Relaxed crystal structures

BiSc2Se5 (R-3m), relaxed in r2SCAN+rVV10:
{"group": "R-3m", "cell": {"a": 3.892, "c": 47.601}, "sites": [["Bi", "3a", 0, 0, 0], ["Sc", "6c", 0, 0, 0.1296], ["Se", "3b", 0, 0, 0.5], ["Se", "6c", 0, 0, 0.2315], ["Se", "6c", 0, 0, 0.3701]]}

BiSc2Se5 (C2/m), relaxed in r2SCAN+rVV10:
{"group": "C2/m", "cell": {"a": 17.405, "b": 3.922, "c": 13.11, "beta": 100.53}, "sites": [["Bi", "4i", 0.6463, 0, 0.2233], ["Sc", "4i", 0.3239, 0, 0.1], ["Sc", "4i", 0.9743, 0, 0.3031], ["Se", "4i", 0.1329, 0, 0.3679], ["Se", "4i", 0.481, 0, 0.1601], ["Se", "4i", 0.8324, 0, 0.9579], ["Se", "4i", 0.1829, 0, 0.76], ["Se", "4i", 0.4428, 0, 0.4347]]}

BiSc2Se5 (C2/m), relaxed in r2SCAN+rVV10:
{"group": "C2/m", "cell": {"a": 38.76, "b": 3.908, "c": 5.514, "beta": 94.84}, "sites": [["Bi", "4i", 0.5641, 0, 0.1602], ["Sc", "4i", 0.1267, 0, 0.6787], ["Sc", "4i", 0.2242, 0, 0.7347], ["Se", "4i", 0.0084, 0, 0.215], ["Se", "4i", 0.12, 0, 0.1736], ["Se", "4i", 0.579, 0, 0.6516], ["Se", "4i", 0.6753, 0, 0.7062], ["Se", "4i", 0.7718, 0, 0.7628]]}

BiSc2Se5 (C2/m), relaxed in r2SCAN+rVV10:
{"group": "C2/m", "cell": {"a": 17.429, "b": 3.929, "c": 13.304, "beta": 112.75}, "sites": [["Bi", "4i", 0.6831, 0, 0.2297], ["Sc", "4i", 0.3411, 0, 0.1072], ["Sc", "4i", 0.025, 0, 0.321], ["Se", "4i", 0.1943, 0, 0.3809], ["Se", "4i", 0.5072, 0, 0.171], ["Se", "4i", 0.8257, 0, 0.9573], ["Se", "4i", 0.1421, 0, 0.7462], ["Se", "4i", 0.5591, 0, 0.4761]]}

BiSc2Se5 (C2/m), relaxed in r2SCAN+rVV10:
{"group": "C2/m", "cell": {"a": 19.012, "b": 3.908, "c": 12.907, "beta": 121.49}, "sites": [["Bi", "4i", 0.6567, 0, 0.5297], ["Sc", "4i", 0.6844, 0, 0.8457], ["Sc", "4i", 1.0021, 0, 0.1983], ["Se", "4i", 0.1571, 0, 0.9672], ["Se", "4i", 0.2181, 0, 0.7332], ["Se", "4i", 0.4787, 0, 0.3249], ["Se", "4i", 0.5531, 0, 0.1043], ["Se", "4i", 0.1653, 0, 0.377]]}

Bi2Sc4Se9 (C2/m), relaxed in r2SCAN+rVV10:
{"group": "C2/m", "cell": {"a": 17.478, "b": 3.902, "c": 12.105, "beta": 106.27}, "sites": [["Bi", "4i", 0.6631, 0, 0.2457], ["Sc", "4i", 0.3295, 0, 0.1132], ["Sc", "4i", 0.9962, 0, 0.3423], ["Se", "4i", 0.1601, 0, 0.4046], ["Se", "4i", 0.4911, 0, 0.1865], ["Se", "4i", 0.8307, 0, 0.9564], ["Se", "4i", 0.1665, 0, 0.7314], ["Se", "2d", 0.5, 0, 0.5]]}

BiSc2Se5 (C2/m), relaxed in r2SCAN+rVV10:
{"group": "C2/m", "cell": {"a": 39.678, "b": 3.914, "c": 5.425, "beta": 104.99}, "sites": [["Bi", "4i", 0.2077, 0, 0.7388], ["Sc", "4i", 0.5636, 0, 0.2614], ["Sc", "4i", 0.1162, 0, 0.8604], ["Se", "4i", 0.0144, 0, 0.2213], ["Se", "4i", 0.113, 0, 0.355], ["Se", "4i", 0.5666, 0, 0.7686], ["Se", "4i", 0.6649, 0, 0.9666], ["Se", "4i", 0.7602, 0, 0.7536]]}

BiSc2Se5 (C2/m), relaxed in r2SCAN+rVV10:
{"group": "C2/m", "cell": {"a": 16.809, "b": 3.942, "c": 13.261, "beta": 108.76}, "sites": [["Sc", "4i", 0.6821, 0, 0.2066], ["Sc", "4i", 0.3445, 0, 0.1031], ["Bi", "4i", 0.0417, 0, 0.3339], ["Se", "4i", 0.207, 0, 0.3506], ["Se", "4i", 0.5142, 0, 0.1603], ["Se", "4i", 0.8288, 0, 0.9492], ["Se", "4i", 0.1546, 0, 0.7637], ["Se", "4i", 0.5724, 0, 0.5049]]}

Bi2Sc4Se9 (C2/m), relaxed in r2SCAN+rVV10:
{"group": "C2/m", "cell": {"a": 16.907, "b": 3.931, "c": 12.48, "beta": 103.36}, "sites": [["Sc", "4i", 0.6673, 0, 0.2166], ["Sc", "4i", 0.3348, 0, 0.1059], ["Bi", "4i", 0.013, 0, 0.336], ["Se", "4i", 0.1789, 0, 0.3616], ["Se", "4i", 0.5019, 0, 0.1609], ["Se", "4i", 0.8322, 0, 0.9477], ["Se", "4i", 0.172, 0, 0.7546], ["Se", "2d", 0.5, 0, 0.5]]}

BiSc2Se5 (C2/m), relaxed in r2SCAN+rVV10:
{"group": "C2/m", "cell": {"a": 19.145, "b": 3.939, "c": 11.672, "beta": 111.82}, "sites": [["Bi", "4i", 0.9009, 0, 0.783], ["Sc", "4i", 0.2173, 0, 0.8455], ["Sc", "4i", 0.6628, 0, 0.5391], ["Se", "4i", 0.2726, 0, 0.6478], ["Se", "4i", 0.8186, 0, 0.958], ["Se", "4i", 0.3773, 0, 0.2736], ["Se", "4i", 0.9324, 0, 0.5733], ["Se", "4i", 0.513, 0, 0.9057]]}

BiSc2Se5 (C2/m), relaxed in r2SCAN+rVV10:
{"group": "C2/m", "cell": {"a": 12.814, "b": 3.896, "c": 18.454, "beta": 114.77}, "sites": [["Bi", "4i", 0.1621, 0, 0.602], ["Sc", "4i", 0.8393, 0, 0.0968], ["Sc", "4i", 0.8369, 0, 0.8049], ["Se", "4i", 0.1797, 0, 0.0529], ["Se", "4i", 0.5009, 0, 0.1445], ["Se", "4i", 0.1765, 0, 0.7603], ["Se", "4i", 0.8344, 0, 0.6578], ["Se", "4i", 0.4572, 0, 0.5473]]}

BiSc2Se5 (P-1), relaxed in r2SCAN+rVV10:
{"group": "P-1", "cell": {"a": 8.776, "b": 7.951, "c": 13.106, "alpha": 90.07, "beta": 110.22, "gamma": 76.54}, "sites": [["Bi", "2i", 0.3772, 0.6526, 0.2333], ["Sc", "2i", 0.3611, 0.163, 0.2062], ["Sc", "2i", 0.6856, 0.8303, 0.1079], ["Sc", "2i", 0.693, 0.3223, 0.1036], ["Bi", "2i", 0.0718, 0.987, 0.3356], ["Sc", "2i", 0.0631, 0.4838, 0.3142], ["Se", "2i", 0.4129, 0.9185, 0.3681], ["Se", "2i", 0.3943, 0.3795, 0.367], ["Se", "2i", 0.018, 0.7375, 0.164], ["Se", "2i", 0.0274, 0.2515, 0.1591], ["Se", "2i", 0.6566, 0.0768, 0.9507], ["Se", "2i", 0.6475, 0.5947, 0.9522], ["Se", "2i", 0.3073, 0.9208, 0.7556], ["Se", "2i", 0.2762, 0.4369, 0.7513], ["Se", "2i", 0.1383, 0.694, 0.4866], ["Se", "2i", 0.1248, 0.2452, 0.4881]]}

BiSc2Se5 (C2/m), relaxed in r2SCAN+rVV10:
{"group": "C2/m", "cell": {"a": 17.075, "b": 3.939, "c": 13.094, "beta": 107.73}, "sites": [["Sc", "4i", 0.6956, 0, 0.2365], ["Bi", "4i", 0.353, 0, 0.1129], ["Sc", "4i", 0.0453, 0, 0.3303], ["Se", "4i", 0.2054, 0, 0.3725], ["Se", "4i", 0.5333, 0, 0.183], ["Se", "4i", 0.8182, 0, 0.9202], ["Se", "4i", 0.1327, 0, 0.7299], ["Se", "4i", 0.5643, 0, 0.482]]}

BiSc2Se5 (C2/c), relaxed in r2SCAN+rVV10:
{"group": "C2/c", "cell": {"a": 34.897, "b": 7.753, "c": 13.155, "beta": 109.23}, "sites": [["Bi", "8f", 0.1267, 0.1165, 0.0535], ["Bi", "8f", 0.2207, 0.4397, 0.8759], ["Sc", "8f", 0.0251, 0.3808, 0.9056], ["Sc", "8f", 0.0733, 0.3748, 0.2232], ["Sc", "8f", 0.0737, 0.1303, 0.7218], ["Sc", "8f", 0.1714, 0.1207, 0.3501], ["Se", "4e", 0, 0.377, 0.25], ["Se", "4e", 0, 0.8633, 0.25], ["Se", "8f", 0.0483, 0.1299, 0.0679], ["Se", "8f", 0.0488, 0.3811, 0.5694], ["Se", "8f", 0.0969, 0.3782, 0.873], ["Se", "8f", 0.0983, 0.1223, 0.3697], ["Se", "8f", 0.1496, 0.1342, 0.7088], ["Se", "8f", 0.1494, 0.3777, 0.2096], ["Se", "8f", 0.1944, 0.3706, 0.5226], ["Se", "8f", 0.2032, 0.1302, 0.9915], ["Se", "8f", 0.2473, 0.2161, 0.3313]]}
